Relaxed point defects in RuTm3Zn2 (P4/mmm)

Each is one defect in a periodic cell, named by the atoms that it adds and removes. Nearby atoms may have rearranged, and its site needn't be the most stable one. Unless it was free, the lattice is the bulk crystal's, which may come from another functional.

One Tm vacancy (Ru8Tm23Zn16), relaxed in r2SCAN:
47
Lattice="6.8507 6.8507 0 -6.8507 6.8507 0 0 0 10.3993" pbc="T T T"
Ru -3.422 3.429 0
Ru -0.001 3.427 0
Ru 3.427 3.427 0
Ru -3.424 6.849 0
Ru -0.003 6.847 0
Ru 3.429 6.847 0
Ru 6.849 6.849 0
Ru -0.003 10.279 0
Tm 1.713 1.713 1.609
Tm -1.713 5.138 1.595
Tm 1.713 5.147 1.595
Tm 5.138 5.138 1.595
Tm -1.704 8.563 1.595
Tm 1.713 8.563 1.593
Tm 5.129 8.563 1.595
Tm 1.713 11.98 1.595
Zn 0.02 0.02 3.397
Zn 0.02 3.406 3.397
Zn 3.406 3.406 3.397
Zn -3.445 6.87 3.397
Zn 0.015 6.866 3.467
Zn 3.41 6.866 3.467
Zn 0.015 10.261 3.467
Zn 3.41 10.261 3.467
Tm -1.595 1.713 5.2
Tm 1.713 5.021 5.2
Tm -1.713 5.138 5.2
Tm 5.138 5.138 5.2
Tm -5.138 5.255 5.2
Tm -1.83 8.563 5.2
Tm 1.713 8.563 5.2
Zn 0.015 6.866 6.933
Zn 3.41 6.866 6.933
Zn 0.015 10.261 6.933
Zn 3.41 10.261 6.933
Zn 0.02 0.02 7.002
Zn 0.02 3.406 7.002
Zn 3.406 3.406 7.002
Zn -3.445 6.87 7.002
Tm 1.713 1.713 8.79
Tm -1.713 5.138 8.805
Tm 1.713 5.147 8.804
Tm 5.138 5.138 8.805
Tm -1.704 8.563 8.804
Tm 1.713 8.563 8.806
Tm 5.129 8.563 8.804
Tm 1.713 11.98 8.804
